Relaxed structures from a DFT study of one He atom in phosphosilicate glass with one P to eight Si (modelled as Si32P4O74)

They can include metastable forms, forms that only their symmetry keeps from distorting, and reference structures, such as a clean host or a free molecule. Many lattices were held, and may come from another functional. Learned potentials proposed many of the starting structures, and made any amorphous part.

A cell of the film with one added He (1 He, 74 O, 4 P and 32 Si atoms), relaxed in r2SCAN+rVV10:
111
Lattice="12.1253 0.0608 -0.2685 0.059 11.2453 0.1404 -0.2671 0.1407 11.6367" pbc="T T T"
O 11.201 3.579 0.063
O 2.448 4.01 0.059
Si 11.038 7.201 0.084
O 3.085 10.443 0.162
Si 6.467 7.987 0.321
O 5.059 8.778 0.318
Si 9.096 9.665 0.319
O 7.153 2.064 0.561
O 5.447 0.091 0.65
O 7.657 9.02 0.681
Si 3.524 3.1 0.83
Si 4.45 10.128 0.948
O 0.925 0.132 1.295
O 6.327 6.777 1.373
O 11.029 6.736 1.644
O 9.666 10.401 1.618
O 2.78 1.942 1.665
O 4.321 4.046 1.865
Si 7.618 2.339 2.1
O 8.498 3.701 2.287
Si 1.574 1.145 2.382
O 4.213 9.916 2.52
O 1.694 6.503 2.589
O 8.536 1.177 2.717
O 0.414 2.111 2.932
O 6.25 2.582 2.968
Si 6.001 6.74 2.957
P 10.565 6.945 3.112
Si 9.198 10.927 3.069
Si 5.238 3.832 3.165
O 6.049 5.206 3.431
O 9.498 5.857 3.374
O 4.59 7.451 3.376
O 10.13 8.28 3.468
O 2.231 0.369 3.62
Si 9.239 4.256 3.608
O 7.185 7.554 3.683
O 7.957 10.113 3.679
O 10.688 3.607 3.829
P 1.178 5.945 3.817
Si 4.354 9.001 3.842
O 1.1 4.4 3.918
O 11.829 6.469 3.957
Si 0.1 3.112 4.136
O 10.468 10.925 4.056
O 4.294 3.584 4.455
Si 7.221 8.957 4.487
O 3.04 9.284 4.742
O 5.672 9.422 4.702
O 8.339 4.021 4.927
O 2.014 6.393 5.083
Si 2.25 10.672 5.058
O 0.72 10.357 5.433
Si 11.262 10.618 5.422
O 0.445 2.439 5.557
O 7.962 8.666 5.878
Si 4.513 3.868 6.028
O 2.944 0.208 6.114
O 10.917 0.687 6.185
O 6.052 4.243 6.317
Si 7.655 4.481 6.326
O 10.805 9.337 6.301
O 3.625 5.17 6.5
P 2.175 5.76 6.538
O 8.035 6.037 6.532
Si 11.759 1.993 6.596
O 3.974 2.586 6.812
O 1.098 4.857 6.909
Si 8.01 7.564 7.049
Si 3.797 1.027 7.194
O 10.728 3.1 7.152
O 5.255 0.388 7.406
O 2.316 7.046 7.406
O 8.206 3.576 7.555
O 6.674 7.756 7.904
O 9.318 7.906 7.932
Si 10.483 9.026 7.852
O 0.626 1.484 8.038
Si 9.57 3.103 8.275
O 7.688 11.243 8.391
O 3.073 0.966 8.644
O 10.127 10.4 8.613
O 11.735 8.425 8.673
O 4.35 7.573 8.911
Si 6.152 11.267 8.871
O 9.46 1.682 9.033
Si 2.814 7.211 8.973
Si 1.764 1.772 9.129
O 2.05 3.349 9.208
Si 5.801 8.188 9.159
Si 9.044 11.384 9.254
O 9.941 4.229 9.386
O 5.721 9.791 9.371
He 5.84 4.602 9.459
O 2.551 5.826 9.725
O 2.037 8.389 9.729
O 5.928 1.119 9.921
Si 1.714 4.552 10.214
O 0.118 4.909 10.174
Si 0.528 8.638 10.236
O 6.45 7.525 10.485
O 1.33 1.285 10.597
P 10.857 4.638 10.574
O 0.404 10.135 10.815
O 8.734 10.902 10.77
O 10.243 6.051 10.888
Si 5.592 1.545 11.446
O 4.332 2.576 11.44
O 0.122 7.633 11.451
O 9.797 8.589 11.48
Si 1.332 11.18 11.618

A cell of the film with one added He (1 He, 74 O, 4 P and 32 Si atoms), relaxed in r2SCAN+rVV10:
111
Lattice="12.1253 0.0608 -0.2685 0.059 11.2453 0.1404 -0.2671 0.1407 11.6367" pbc="T T T"
O 11.224 3.566 0.043
O 2.453 4.022 0.052
Si 11.027 7.202 0.08
O 3.074 10.443 0.164
Si 6.45 7.981 0.312
O 5.043 8.773 0.31
Si 9.083 9.66 0.303
O 5.44 0.087 0.638
O 7.144 2.063 0.555
O 7.643 9.016 0.66
Si 3.518 3.102 0.825
Si 4.442 10.126 0.942
O 0.911 0.135 1.288
O 6.316 6.776 1.369
O 11.01 6.754 1.644
O 9.656 10.383 1.609
O 2.765 1.947 1.655
O 4.317 4.042 1.864
Si 7.612 2.334 2.095
O 8.492 3.694 2.284
Si 1.563 1.147 2.374
O 4.215 9.914 2.516
O 1.675 6.511 2.582
O 8.532 1.169 2.702
O 0.402 2.11 2.928
O 6.246 2.576 2.966
Si 5.994 6.737 2.954
P 10.548 6.947 3.115
Si 9.189 10.918 3.058
Si 5.235 3.828 3.164
O 6.045 5.203 3.427
O 9.486 5.852 3.368
O 4.583 7.447 3.374
O 10.11 8.276 3.486
O 2.227 0.371 3.608
Si 9.229 4.252 3.606
O 7.178 7.55 3.68
O 7.944 10.111 3.669
O 10.68 3.605 3.83
P 1.164 5.947 3.81
Si 4.35 8.998 3.839
O 1.089 4.402 3.906
O 11.815 6.468 3.954
O 10.459 10.92 4.047
Si 0.092 3.113 4.131
O 4.291 3.581 4.454
Si 7.215 8.955 4.482
O 3.034 9.285 4.735
O 5.665 9.417 4.702
O 8.328 4.017 4.926
Si 2.244 10.674 5.047
O 2.003 6.392 5.075
O 0.714 10.357 5.416
Si 11.256 10.617 5.412
O 0.444 2.441 5.551
O 7.959 8.668 5.872
Si 4.506 3.868 6.027
O 2.935 0.211 6.104
O 10.916 0.687 6.174
O 6.044 4.247 6.317
Si 7.647 4.483 6.324
O 10.805 9.337 6.295
O 3.613 5.17 6.495
P 2.162 5.76 6.53
O 8.029 6.039 6.522
Si 11.753 1.996 6.587
O 3.97 2.585 6.811
O 1.087 4.854 6.901
Si 8.008 7.565 7.042
O 10.714 3.1 7.134
Si 3.788 1.026 7.188
O 5.243 0.381 7.401
O 2.298 7.047 7.397
O 8.2 3.584 7.557
Si 10.479 9.027 7.846
O 6.674 7.757 7.9
O 9.316 7.904 7.924
O 0.614 1.495 8.037
Si 9.568 3.107 8.267
O 7.683 11.257 8.38
O 3.061 0.962 8.635
O 10.119 10.403 8.603
O 11.728 8.427 8.67
O 4.337 7.6 8.878
Si 6.149 11.271 8.865
O 9.46 1.686 9.027
Si 2.807 7.216 8.96
Si 1.757 1.776 9.124
Si 5.794 8.19 9.149
O 2.052 3.35 9.204
Si 9.039 11.389 9.245
O 9.954 4.231 9.376
He 5.653 4.6 9.399
O 5.733 9.793 9.373
O 2.568 5.826 9.711
O 2.028 8.385 9.729
O 5.921 1.124 9.912
Si 1.722 4.559 10.205
O 0.128 4.926 10.164
Si 0.52 8.639 10.234
O 6.422 7.51 10.476
O 1.325 1.288 10.592
P 10.87 4.637 10.564
O 0.396 10.138 10.808
O 8.726 10.904 10.76
O 10.244 6.04 10.894
Si 5.584 1.544 11.439
O 4.324 2.574 11.436
O 0.111 7.639 11.451
O 9.78 8.583 11.458
Si 1.323 11.183 11.613

A cell of the film with one added He (1 He, 74 O, 4 P and 32 Si atoms), relaxed in r2SCAN+rVV10:
111
Lattice="12.1253 0.0608 -0.2685 0.059 11.2453 0.1404 -0.2671 0.1407 11.6367" pbc="T T T"
O 11.216 3.566 0.049
O 2.451 4.019 0.051
Si 11.027 7.202 0.078
O 3.074 10.443 0.162
Si 6.451 7.982 0.313
O 5.045 8.774 0.311
Si 9.085 9.659 0.303
O 5.439 0.089 0.64
O 7.144 2.063 0.553
O 7.644 9.016 0.662
Si 3.518 3.102 0.824
Si 4.442 10.126 0.942
O 0.912 0.135 1.288
O 6.317 6.776 1.371
O 11.013 6.757 1.642
O 9.66 10.381 1.608
O 2.767 1.946 1.654
O 4.316 4.042 1.863
Si 7.612 2.334 2.092
O 8.492 3.695 2.283
Si 1.564 1.147 2.374
O 4.212 9.914 2.516
O 1.677 6.508 2.58
O 8.533 1.169 2.697
O 0.403 2.11 2.928
O 6.246 2.576 2.964
Si 5.993 6.737 2.956
P 10.55 6.948 3.113
Si 9.19 10.918 3.055
Si 5.235 3.827 3.162
O 6.043 5.203 3.427
O 9.487 5.853 3.363
O 4.582 7.448 3.375
O 10.11 8.277 3.485
O 2.227 0.371 3.608
Si 9.229 4.254 3.604
O 7.177 7.549 3.684
O 7.944 10.11 3.663
O 10.679 3.605 3.829
P 1.165 5.947 3.809
Si 4.348 9 3.838
O 1.089 4.402 3.907
O 11.816 6.468 3.952
O 10.457 10.92 4.046
Si 0.091 3.113 4.131
O 4.292 3.578 4.453
Si 7.215 8.957 4.481
O 3.033 9.285 4.735
O 5.665 9.421 4.699
O 8.328 4.023 4.924
Si 2.243 10.674 5.047
O 2.004 6.393 5.073
O 0.712 10.359 5.416
Si 11.254 10.618 5.41
He 7.479 1.174 5.537
O 0.442 2.441 5.551
O 7.958 8.674 5.872
Si 4.506 3.867 6.025
O 2.933 0.211 6.104
O 10.91 0.688 6.172
O 6.043 4.248 6.317
Si 7.646 4.487 6.322
O 10.803 9.338 6.294
O 3.611 5.168 6.492
P 2.162 5.76 6.528
O 8.026 6.043 6.521
Si 11.75 1.995 6.587
O 3.97 2.584 6.809
O 1.085 4.856 6.899
Si 8.006 7.57 7.041
O 10.714 3.1 7.137
Si 3.787 1.025 7.188
O 5.241 0.379 7.403
O 2.3 7.047 7.395
O 8.199 3.588 7.555
Si 10.478 9.028 7.845
O 6.673 7.764 7.899
O 9.315 7.907 7.923
O 0.612 1.488 8.035
Si 9.564 3.107 8.267
O 7.679 11.243 8.385
O 3.059 0.963 8.636
O 10.12 10.403 8.603
O 11.729 8.428 8.667
O 4.339 7.587 8.882
Si 6.144 11.265 8.867
O 9.451 1.684 9.023
Si 2.806 7.214 8.96
Si 1.753 1.773 9.122
O 2.045 3.349 9.201
Si 5.792 8.188 9.151
Si 9.035 11.386 9.245
O 9.948 4.227 9.38
O 5.72 9.79 9.375
O 2.558 5.825 9.71
O 2.029 8.386 9.726
O 5.92 1.121 9.913
Si 1.716 4.556 10.205
O 0.122 4.92 10.167
Si 0.521 8.638 10.231
O 6.424 7.51 10.478
O 1.322 1.286 10.591
P 10.864 4.634 10.568
O 0.396 10.135 10.808
O 8.727 10.904 10.762
O 10.241 6.039 10.895
Si 5.583 1.544 11.439
O 4.325 2.576 11.434
O 0.111 7.636 11.446
O 9.78 8.582 11.455
Si 1.322 11.181 11.613

A cell of the film with one added He (1 He, 74 O, 4 P and 32 Si atoms), relaxed in r2SCAN+rVV10:
111
Lattice="12.1253 0.0608 -0.2685 0.059 11.2453 0.1404 -0.2671 0.1407 11.6367" pbc="T T T"
O 11.214 3.57 0.055
O 2.445 4.014 0.059
Si 11.028 7.204 0.081
O 3.076 10.44 0.151
Si 6.454 7.983 0.309
O 5.047 8.774 0.311
Si 9.086 9.662 0.307
O 5.439 0.089 0.636
O 7.146 2.064 0.557
O 7.646 9.015 0.666
Si 3.518 3.098 0.828
Si 4.441 10.127 0.937
O 0.917 0.128 1.287
O 6.318 6.772 1.36
O 11.018 6.759 1.645
O 9.661 10.385 1.611
O 2.772 1.939 1.659
O 4.318 4.041 1.863
Si 7.616 2.339 2.095
O 8.493 3.701 2.284
Si 1.565 1.141 2.374
O 4.203 9.918 2.51
O 1.688 6.5 2.579
O 8.539 1.175 2.702
O 0.402 2.107 2.92
Si 5.993 6.739 2.945
O 6.25 2.58 2.967
P 10.559 6.951 3.116
Si 9.194 10.923 3.059
Si 5.237 3.829 3.162
O 6.044 5.207 3.425
O 9.493 5.859 3.367
O 4.583 7.451 3.364
O 10.125 8.28 3.491
O 2.218 0.368 3.615
Si 9.234 4.26 3.604
O 7.178 7.556 3.667
O 7.946 10.117 3.665
O 10.683 3.608 3.824
P 1.173 5.939 3.807
Si 4.345 9.001 3.831
O 1.093 4.394 3.905
O 11.826 6.465 3.95
Si 0.093 3.108 4.126
O 10.461 10.923 4.051
O 4.292 3.579 4.45
Si 7.213 8.959 4.472
O 3.032 9.282 4.733
O 5.663 9.422 4.689
O 8.338 4.032 4.928
O 2.01 6.383 5.074
Si 2.24 10.669 5.052
O 0.711 10.35 5.428
Si 11.253 10.613 5.418
O 0.437 2.43 5.544
O 7.954 8.671 5.862
Si 4.512 3.864 6.022
O 2.935 0.204 6.108
O 10.912 0.683 6.181
O 6.052 4.223 6.314
Si 7.649 4.488 6.324
O 10.793 9.335 6.299
O 3.643 5.183 6.488
P 2.183 5.746 6.526
O 8.002 6.048 6.532
Si 11.755 1.99 6.587
He 10.798 6.006 6.585
O 3.954 2.589 6.805
O 1.13 4.813 6.892
Si 7.987 7.578 7.041
O 10.725 3.096 7.146
Si 3.787 1.028 7.187
O 5.249 0.397 7.397
O 2.293 7.031 7.399
O 8.21 3.591 7.556
O 6.646 7.785 7.885
O 9.285 7.924 7.935
Si 10.463 9.03 7.851
O 0.625 1.486 8.03
Si 9.57 3.107 8.271
O 7.679 11.244 8.386
O 3.068 0.964 8.639
O 10.121 10.41 8.609
O 11.708 8.418 8.673
O 4.328 7.592 8.891
Si 6.143 11.276 8.864
O 9.45 1.687 9.03
Si 2.798 7.21 8.962
Si 1.759 1.773 9.124
Si 5.779 8.202 9.148
O 2.049 3.348 9.21
Si 9.034 11.389 9.25
O 9.95 4.23 9.383
O 5.704 9.804 9.372
O 2.557 5.825 9.722
O 2.015 8.386 9.714
O 5.925 1.13 9.912
Si 1.715 4.554 10.213
O 0.122 4.92 10.171
Si 0.51 8.637 10.228
O 6.428 7.525 10.468
O 1.321 1.284 10.59
P 10.864 4.636 10.573
O 0.391 10.135 10.805
O 8.724 10.906 10.766
O 10.24 6.042 10.897
Si 5.585 1.547 11.44
O 4.325 2.576 11.435
O 0.111 7.636 11.449
O 9.782 8.586 11.46
Si 1.322 11.177 11.609

A cell of the film with one added He (1 He, 74 O, 4 P and 32 Si atoms), relaxed in r2SCAN+rVV10:
111
Lattice="12.1253 0.0608 -0.2685 0.059 11.2453 0.1404 -0.2671 0.1407 11.6367" pbc="T T T"
O 11.228 3.576 0.063
O 2.454 4.013 0.061
Si 11.04 7.191 0.084
O 3.101 10.448 0.137
Si 6.463 7.964 0.342
Si 9.093 9.653 0.315
O 5.054 8.752 0.358
O 5.464 0.076 0.636
O 7.148 2.067 0.571
O 7.657 9.002 0.676
Si 3.522 3.099 0.839
Si 4.453 10.126 0.943
O 0.948 0.108 1.308
O 6.35 6.752 1.394
O 11.026 6.722 1.643
O 9.659 10.399 1.611
O 2.772 1.946 1.674
O 4.317 4.045 1.875
Si 7.608 2.338 2.112
O 8.486 3.699 2.304
Si 1.575 1.137 2.393
O 4.191 9.944 2.515
O 1.698 6.488 2.589
O 8.525 1.171 2.723
O 0.397 2.088 2.934
O 6.241 2.58 2.981
Si 5.997 6.733 2.972
P 10.567 6.937 3.113
Si 9.191 10.921 3.064
Si 5.224 3.826 3.182
O 4.589 7.469 3.346
O 9.501 5.85 3.385
O 6.022 5.205 3.463
O 10.132 8.273 3.464
O 2.238 0.384 3.642
Si 9.23 4.253 3.624
O 7.176 7.539 3.714
O 7.955 10.097 3.668
O 10.674 3.588 3.841
P 1.177 5.927 3.815
Si 4.35 9.013 3.824
O 1.083 4.383 3.905
O 11.833 6.465 3.958
Si 0.087 3.096 4.135
O 10.458 10.922 4.053
O 4.275 3.564 4.465
Si 7.214 8.957 4.492
O 3.035 9.273 4.729
O 5.667 9.437 4.683
O 8.325 4.029 4.943
O 2.021 6.356 5.083
Si 2.243 10.656 5.057
O 0.71 10.335 5.406
Si 11.258 10.607 5.412
O 0.444 2.432 5.558
O 7.95 8.677 5.888
Si 4.491 3.828 6.042
O 2.92 0.162 6.141
He 4.973 7.188 6.068
O 10.927 0.671 6.185
O 6.028 4.22 6.33
Si 7.628 4.483 6.338
O 10.808 9.325 6.292
O 3.569 5.096 6.537
P 2.142 5.734 6.547
O 7.976 6.046 6.539
Si 11.753 1.987 6.595
O 3.975 2.531 6.813
O 1.032 4.87 6.915
O 10.705 3.085 7.135
Si 8.01 7.573 7.057
Si 3.78 0.981 7.213
O 5.232 0.332 7.43
O 2.311 7.025 7.403
O 8.196 3.591 7.571
Si 10.492 9.012 7.843
O 9.346 7.873 7.911
O 0.614 1.496 8.049
O 6.713 7.812 7.953
Si 9.562 3.096 8.272
O 7.673 11.22 8.394
O 10.116 10.383 8.603
O 3.054 0.942 8.662
O 11.746 8.426 8.67
O 4.352 7.59 8.876
Si 6.145 11.254 8.896
O 9.445 1.668 9.019
Si 2.821 7.204 8.964
Si 1.755 1.77 9.139
O 2.064 3.343 9.211
Si 5.798 8.195 9.188
Si 9.035 11.368 9.246
O 9.96 4.208 9.388
O 5.718 9.793 9.446
O 2.578 5.817 9.721
O 2.043 8.374 9.732
O 5.932 1.136 9.919
Si 1.729 4.55 10.213
O 0.134 4.912 10.167
Si 0.535 8.631 10.237
O 6.413 7.489 10.506
O 1.314 1.29 10.609
P 10.876 4.631 10.571
O 0.414 10.129 10.816
O 8.732 10.888 10.764
O 10.251 6.04 10.882
Si 5.594 1.545 11.45
O 4.329 2.568 11.453
O 0.123 7.629 11.451
O 9.797 8.578 11.481
Si 1.34 11.175 11.619

A cell of the film with one added He (1 He, 74 O, 4 P and 32 Si atoms), relaxed in r2SCAN+rVV10:
111
Lattice="12.1253 0.0608 -0.2685 0.059 11.2453 0.1404 -0.2671 0.1407 11.6367" pbc="T T T"
O 11.213 3.592 0.03
O 2.447 4.035 0.031
Si 11.026 7.214 0.062
O 3.074 10.46 0.147
Si 6.449 7.997 0.288
O 5.042 8.79 0.288
Si 9.082 9.675 0.29
O 7.143 2.079 0.538
O 5.441 0.102 0.617
O 7.642 9.028 0.645
Si 3.516 3.119 0.804
Si 4.443 10.142 0.923
O 0.911 0.153 1.269
O 6.311 6.787 1.34
O 2.765 1.966 1.639
O 11.004 6.747 1.621
O 9.649 10.408 1.591
O 4.315 4.062 1.839
Si 7.608 2.351 2.078
O 8.486 3.713 2.267
Si 1.563 1.164 2.357
O 4.22 9.931 2.498
O 1.672 6.526 2.562
O 8.528 1.189 2.692
O 0.4 2.126 2.911
O 6.239 2.592 2.946
Si 5.99 6.751 2.926
Si 9.184 10.936 3.043
Si 5.231 3.846 3.141
P 10.543 6.959 3.09
O 4.58 7.461 3.348
O 6.045 5.219 3.403
O 9.48 5.869 3.357
O 10.106 8.293 3.444
O 2.226 0.387 3.59
Si 9.224 4.268 3.59
O 7.175 7.567 3.647
O 7.937 10.129 3.65
O 10.674 3.62 3.81
P 1.158 5.964 3.79
Si 4.348 9.011 3.817
O 1.082 4.42 3.888
O 11.81 6.487 3.934
O 10.452 10.932 4.032
Si 0.087 3.129 4.112
O 4.284 3.603 4.43
Si 7.213 8.966 4.459
O 3.031 9.297 4.71
O 5.662 9.422 4.688
O 8.323 4.032 4.909
Si 2.242 10.686 5.026
O 1.996 6.41 5.056
O 0.711 10.371 5.395
Si 11.254 10.63 5.394
O 0.438 2.458 5.533
O 7.965 8.673 5.842
Si 4.498 3.884 6.004
O 2.936 0.217 6.086
O 10.914 0.699 6.157
O 6.037 4.257 6.298
Si 7.64 4.495 6.307
O 10.806 9.349 6.278
O 3.608 5.188 6.473
P 2.157 5.777 6.511
O 8.02 6.05 6.512
Si 11.75 2.009 6.569
O 3.953 2.601 6.782
O 1.083 4.871 6.883
Si 8.004 7.58 7.021
O 10.71 3.111 7.119
Si 3.785 1.042 7.165
O 5.248 0.413 7.377
O 2.293 7.065 7.378
O 8.193 3.593 7.538
Si 10.477 9.039 7.828
O 6.668 7.79 7.872
O 9.312 7.919 7.905
O 0.614 1.508 8.017
Si 9.561 3.117 8.249
O 7.68 11.257 8.363
O 3.062 0.977 8.615
O 10.119 10.415 8.585
O 11.724 8.438 8.656
Si 6.144 11.289 8.843
Si 2.802 7.231 8.941
O 4.334 7.608 8.858
O 9.451 1.696 9.007
Si 1.757 1.789 9.103
Si 5.787 8.213 9.124
O 2.053 3.364 9.183
Si 9.035 11.397 9.227
O 5.709 9.815 9.347
O 9.944 4.241 9.358
He 5.627 4.542 9.469
O 2.558 5.841 9.69
O 2.026 8.401 9.71
O 5.924 1.141 9.892
O 0.121 4.933 10.139
Si 1.716 4.571 10.183
Si 0.518 8.652 10.217
O 6.425 7.536 10.449
P 10.863 4.653 10.543
O 1.325 1.302 10.572
O 8.724 10.914 10.742
O 0.395 10.152 10.791
O 10.241 6.062 10.861
Si 5.584 1.56 11.42
O 4.323 2.589 11.416
O 0.111 7.652 11.436
O 9.782 8.599 11.451
Si 1.322 11.198 11.595

A cell of the film with one added He (1 He, 74 O, 4 P and 32 Si atoms), relaxed in r2SCAN+rVV10:
111
Lattice="12.0731 -0.0934 -0.0073 -0.094 11.4388 0.0469 -0.0072 0.0464 11.8446" pbc="T T T"
O 0.378 0.659 0.141
O 3.022 1.068 0.097
Si 4.088 5.949 0.176
O 5.565 1.67 0.29
O 1.314 3.093 0.344
Si 8.552 10.189 0.414
O 9.921 11.028 0.363
Si 7.136 1.417 0.461
O 7.596 4.832 0.462
O 7.319 11.237 0.553
Si 1.599 1.531 0.67
Si 1.434 4.633 0.748
O 4.027 9.882 0.742
O 9.978 2.745 0.814
P 6.949 6.093 0.784
O 2.995 5.025 0.913
O 5.421 6.005 1.131
O 8.591 9.239 1.729
O 7.624 2.175 1.82
O 7.588 6.803 2.039
O 6.038 8.835 2.054
Si 9.135 2.636 2.203
O 0.691 4.83 2.196
Si 4.649 9.614 2.187
O 1.593 1.284 2.259
O 0.721 7.397 2.371
Si 7.495 8.37 2.53
O 9.357 4.018 3.039
O 4.895 11.034 2.954
P 0.548 6.131 3.064
O 3.657 8.699 3.1
O 9.635 1.465 3.192
Si 1.114 0.378 3.483
O 1.795 10.421 3.6
O 11.531 11.334 3.576
O 11.212 5.848 3.724
O 7.699 8.536 4.126
Si 10.261 0.409 4.217
Si 10.29 4.591 4.225
O 1.609 5.862 4.203
Si 2.791 9.387 4.294
O 9.152 10.645 4.587
Si 5.04 11.147 4.567
O 1.52 1.313 4.734
O 11.314 3.469 4.807
O 4.798 1.252 4.951
O 6.532 10.758 5.005
Si 7.867 9.838 5.111
O 1.996 8.298 5.186
O 3.883 10.2 5.212
Si 2.35 6.728 5.365
O 3.982 6.653 5.351
O 9.368 5.091 5.463
O 10.607 1.099 5.649
Si 11.191 2.524 6.133
O 5.089 3.361 6.153
Si 1.684 1.423 6.306
P 4.673 1.876 6.382
O 6.074 5.697 6.615
Si 4.973 6.869 6.631
O 3.146 2.006 6.671
O 5.785 8.245 6.701
O 8.027 9.427 6.679
O 7.626 3.617 6.835
O 1.827 6.089 6.762
O 0.548 2.408 6.871
Si 9.057 4.363 6.885
O 1.457 11.328 6.928
Si 6.149 4.171 7.112
O 10.19 3.241 7.168
O 5.428 1.199 7.428
Si 6.851 8.956 7.705
O 4.028 6.836 7.953
O 9.051 5.418 8.098
O 3.476 10.545 8.074
He 8.472 0.741 8.187
Si 2.657 5.988 8.156
P 1.989 10.929 8.345
O 6.094 10.172 8.446
O 3.111 4.48 8.534
O 5.726 4.072 8.662
O 1.242 9.586 8.664
O 7.403 7.978 8.882
Si 4.699 10.466 9.181
O 1.905 0.54 9.304
O 11.371 5.628 9.308
O 1.806 6.6 9.36
Si 4.363 4.155 9.532
Si 9.781 5.429 9.543
O 4.83 0.287 10.108
O 4.291 9.178 10.091
Si 0.426 6.469 10.182
Si 0.6 9.425 10.194
O 4.05 2.79 10.27
O 9.592 4.025 10.294
O 9.207 6.724 10.334
O 11.498 10.425 10.258
O 10.515 1.524 10.415
Si 8.017 7.815 10.373
O 11.999 7.89 10.412
O 4.51 5.365 10.601
O 8.423 9.274 10.943
Si 4.342 1.45 11.103
O 8.001 2.052 11.065
Si 9.516 2.635 11.089
Si 11.141 0.219 11.156
O 1.864 9.519 11.2
Si 3.386 9.011 11.419
O 0.691 5.633 11.53
O 6.928 7.217 11.464
O 3.453 7.46 11.85

A cell of the film with one added He (1 He, 74 O, 4 P and 32 Si atoms), relaxed in r2SCAN+rVV10:
111
Lattice="12.0731 -0.0934 -0.0073 -0.094 11.4388 0.0469 -0.0072 0.0464 11.8446" pbc="T T T"
O 0.375 0.662 0.131
O 3.02 1.068 0.099
Si 4.084 5.953 0.175
O 5.563 1.669 0.285
O 1.314 3.094 0.346
Si 8.552 10.19 0.41
O 9.92 11.032 0.361
Si 7.135 1.417 0.452
O 7.593 4.836 0.458
O 7.316 11.237 0.543
Si 1.596 1.531 0.668
Si 1.433 4.634 0.748
O 4.018 9.885 0.743
O 9.978 2.745 0.802
P 6.947 6.098 0.779
O 2.993 5.027 0.914
O 5.419 6.011 1.127
O 8.587 9.244 1.728
O 7.626 2.175 1.81
O 7.585 6.808 2.033
O 6.035 8.841 2.045
Si 9.136 2.636 2.192
O 0.689 4.832 2.196
Si 4.644 9.618 2.185
O 1.584 1.281 2.256
O 0.717 7.399 2.373
Si 7.49 8.375 2.525
O 9.361 4.018 3.027
O 4.887 11.04 2.95
P 0.546 6.132 3.064
O 3.659 8.701 3.103
O 9.635 1.466 3.183
Si 1.107 0.373 3.479
He 6.329 4.334 3.603
O 1.788 10.416 3.595
O 11.524 11.329 3.572
O 11.211 5.847 3.725
O 7.687 8.54 4.122
Si 10.255 0.408 4.209
Si 10.287 4.588 4.22
O 1.608 5.864 4.202
Si 2.788 9.389 4.293
O 9.141 10.647 4.575
Si 5.032 11.155 4.563
O 1.511 1.306 4.731
O 11.311 3.465 4.803
O 4.793 1.261 4.947
O 6.524 10.764 5
Si 7.858 9.842 5.105
O 1.996 8.299 5.187
O 3.875 10.21 5.211
Si 2.349 6.729 5.365
O 3.982 6.652 5.351
O 9.359 5.083 5.455
O 10.598 1.096 5.642
Si 11.184 2.519 6.128
O 5.079 3.362 6.164
Si 1.677 1.417 6.303
P 4.664 1.876 6.382
O 6.072 5.696 6.619
Si 4.972 6.869 6.631
O 3.136 2.005 6.668
O 5.783 8.245 6.7
O 8.02 9.436 6.673
O 7.62 3.616 6.837
O 1.826 6.091 6.761
O 0.539 2.399 6.869
Si 9.052 4.361 6.88
O 1.453 11.321 6.924
Si 6.145 4.171 7.117
O 10.184 3.238 7.164
O 5.416 1.192 7.426
Si 6.849 8.959 7.702
O 4.026 6.839 7.953
O 9.052 5.418 8.09
O 3.471 10.537 8.072
Si 2.656 5.991 8.155
P 1.985 10.924 8.342
O 6.091 10.173 8.445
O 3.109 4.482 8.532
O 5.724 4.071 8.667
O 1.236 9.582 8.662
O 7.407 7.982 8.877
Si 4.695 10.465 9.18
O 1.901 0.536 9.299
O 11.371 5.628 9.304
O 1.805 6.602 9.359
Si 4.359 4.156 9.534
Si 9.781 5.429 9.535
O 4.824 0.288 10.105
O 4.288 9.178 10.092
Si 0.424 6.468 10.18
Si 0.595 9.423 10.192
O 4.041 2.792 10.271
O 9.591 4.025 10.286
O 9.207 6.724 10.328
O 11.492 10.423 10.256
O 10.509 1.521 10.404
Si 8.019 7.816 10.368
O 11.995 7.888 10.413
O 4.504 5.367 10.601
O 8.429 9.274 10.94
Si 11.138 0.22 11.15
Si 4.337 1.45 11.101
O 7.997 2.054 11.054
Si 9.513 2.634 11.078
O 1.859 9.521 11.198
Si 3.38 9.013 11.419
O 0.691 5.632 11.528
O 6.928 7.22 11.457
O 3.445 7.462 11.85
